Relaxed structures from a DFT study of these cases:
- the reaction Ti* + F* + CH4(g) → Ti(CH3)* + HF(g) at a top Ti atom (originally bonded to 4 O and 2 F) on fluorinated anatase TiO2(101), with 10.3 F per nm²
- the reaction Ti(CH3)* + 3 F* → Ti vacancy + TiF3(CH3)(g) at a top Ti atom (originally bonded to 4 O and 2 F) on fluorinated anatase TiO2(101), with 10.3 F per nm²
- the reaction Ti* + 4 F* → Ti vacancy + TiF4(g) at a top Ti atom (originally bonded to 4 O and 2 F) on fluorinated anatase TiO2(101), with 10.3 F per nm²
- the reaction Ti* + 4 F* + CH4(g) → Ti vacancy + TiF3(CH3)(g) + HF(g) at a top Ti atom (originally bonded to 4 O and 2 F) on fluorinated anatase TiO2(101), with 10.3 F per nm²
- the reaction Ti* + F* + Al(CH3)3(g) → Ti(CH3)* + AlF(CH3)2(g) at a top Ti atom (originally bonded to 4 O and 2 F) on fluorinated anatase TiO2(101), with 10.3 F per nm²
- the reaction Ti* + 4 F* + Al(CH3)3(g) → Ti vacancy + TiF3(CH3)(g) + AlF(CH3)2(g) at a top Ti atom (originally bonded to 4 O and 2 F) on fluorinated anatase TiO2(101), with 10.3 F per nm²
- a top Ti atom (originally bonded to 4 O and 2 F) carrying 1 CH3 (the surface has 1 F fewer) on fluorinated anatase TiO2(101), with 10.3 F per nm²

They can include metastable forms and reference structures, such as a clean host or a free molecule. Learned potentials proposed many of the starting structures, and made any amorphous part.

A slab (1 C, 23 F, 3 H, 84 O and 48 Ti atoms), relaxed in r2SCAN+rVV10 with the first 42 atoms held:
159
Lattice="11.3252 0 0 0 10.2475 0 0 0 35" pbc="T T F"
F 3.767 3.546 6.002
F 7.538 3.544 6.002
F 11.314 3.545 6
F 1.879 8.669 6.002
F 5.65 8.667 6.001
F 9.429 8.669 6.001
F 3.764 1.224 7.089
F 7.542 1.224 7.09
F 11.317 1.224 7.089
F 1.877 6.347 7.089
F 5.652 6.347 7.089
F 9.429 6.348 7.089
Ti 3.766 3.128 7.697
Ti 7.542 3.128 7.697
Ti 11.317 3.127 7.695
Ti 1.878 8.25 7.697
Ti 5.652 8.25 7.696
Ti 9.428 8.251 7.696
O 1.878 3.411 7.979
O 5.653 3.412 7.981
O 9.428 3.411 7.98
O 3.765 8.535 7.982
O 7.541 8.535 7.98
O 11.316 8.536 7.98
O 3.765 4.921 8.495
O 7.541 4.921 8.493
O 11.316 4.92 8.493
O 1.878 10.044 8.495
O 5.653 10.044 8.493
O 9.428 10.045 8.494
Ti 3.766 0.142 8.724
Ti 7.541 0.141 8.724
Ti 11.317 0.142 8.724
Ti 1.879 5.265 8.725
Ti 5.654 5.265 8.725
Ti 9.43 5.266 8.725
O 3.767 1.957 9.402
O 7.542 1.957 9.403
O 11.316 1.958 9.403
O 1.879 7.081 9.402
O 5.655 7.081 9.403
O 9.43 7.081 9.403
O 1.878 4.925 10.568
O 5.654 4.926 10.569
O 9.428 4.926 10.568
O 3.766 10.05 10.567
O 7.541 10.05 10.565
O 11.316 10.05 10.568
Ti 3.767 1.678 11.264
Ti 7.541 1.68 11.265
Ti 11.316 1.679 11.264
Ti 1.879 6.801 11.266
Ti 5.655 6.803 11.265
Ti 9.427 6.802 11.265
O 1.878 2.028 11.463
O 5.653 2.029 11.463
O 9.43 2.029 11.463
O 3.766 7.15 11.464
O 7.541 7.15 11.463
O 11.317 7.15 11.464
O 3.766 3.504 12.032
O 7.541 3.505 12.033
O 11.317 3.505 12.032
O 1.879 8.628 12.029
O 5.654 8.628 12.029
O 9.429 8.628 12.029
Ti 1.879 3.855 12.223
Ti 5.654 3.856 12.223
Ti 9.429 3.856 12.224
Ti 3.766 8.979 12.221
Ti 7.541 8.984 12.22
Ti 11.316 8.979 12.219
O 3.765 0.59 12.905
O 7.541 0.593 12.9
O 11.318 0.59 12.905
O 1.879 5.714 12.907
O 5.653 5.715 12.907
O 9.43 5.714 12.907
O 1.879 3.557 14.097
O 5.652 3.56 14.099
O 9.43 3.56 14.098
O 3.765 8.682 14.095
O 7.541 8.69 14.09
O 11.317 8.682 14.096
Ti 3.766 0.291 14.774
Ti 7.541 0.297 14.775
Ti 11.316 0.29 14.773
Ti 1.878 5.415 14.776
Ti 5.658 5.416 14.774
Ti 9.423 5.417 14.776
O 1.879 0.646 14.969
O 5.652 0.651 14.964
O 9.431 0.651 14.964
O 3.767 5.766 14.975
O 7.542 5.771 14.969
O 11.316 5.767 14.975
O 3.766 2.119 15.546
O 7.541 2.123 15.547
O 11.317 2.12 15.546
O 1.878 7.242 15.546
O 5.653 7.247 15.538
O 9.429 7.246 15.538
Ti 1.879 2.462 15.748
Ti 3.769 7.585 15.748
Ti 7.542 7.603 15.746
Ti 11.315 7.586 15.745
Ti 5.653 2.464 15.75
Ti 9.43 2.463 15.75
O 1.879 4.349 16.43
O 5.663 4.351 16.436
O 9.42 4.351 16.435
O 3.765 9.473 16.428
O 7.541 9.496 16.419
O 11.318 9.473 16.428
O 1.879 2.192 17.614
O 5.647 2.189 17.614
O 9.436 2.19 17.614
O 3.772 7.316 17.613
O 11.31 7.316 17.613
O 7.541 7.353 17.592
Ti 1.879 4.031 18.26
Ti 5.652 4.03 18.264
Ti 9.432 4.03 18.264
Ti 3.766 9.164 18.261
Ti 7.542 9.167 18.262
Ti 11.317 9.164 18.26
O 7.542 4.333 18.542
O 3.762 4.373 18.504
O 11.32 4.374 18.503
O 1.879 9.499 18.504
O 5.652 9.51 18.497
O 9.43 9.51 18.496
O 3.764 0.75 19.043
O 11.319 0.75 19.043
O 7.541 0.766 19.043
O 1.879 5.875 19.042
O 5.652 5.857 19.048
O 9.43 5.857 19.049
Ti 1.877 1.037 19.332
Ti 5.653 1.037 19.328
Ti 9.427 1.037 19.328
Ti 7.54 6.138 19.307
Ti 3.763 6.161 19.32
Ti 11.316 6.163 19.318
F 1.878 2.94 19.913
F 5.632 2.939 19.92
F 9.45 2.938 19.92
F 3.771 8.07 19.906
F 7.541 8.094 19.893
F 11.311 8.07 19.907
F 1.879 0.614 21.027
F 5.656 0.61 21.024
F 9.427 0.608 21.024
F 3.78 5.753 21.022
F 11.302 5.755 21.021
C 7.541 5.825 21.331
H 7.538 4.738 21.474
H 6.646 6.268 21.771
H 8.438 6.264 21.77

A molecule (1 C, 3 F, 3 H and 1 Ti atoms), relaxed in r2SCAN+rVV10:
8
pbc="F F F"
Ti 0.937 0.031 0.264
F 1.031 1.177 1.591
F 1.356 -1.604 0.749
F 1.823 0.565 -1.155
C -1.028 -0.033 -0.289
H -1.345 0.962 -0.609
H -1.144 -0.74 -1.114
H -1.63 -0.358 0.563
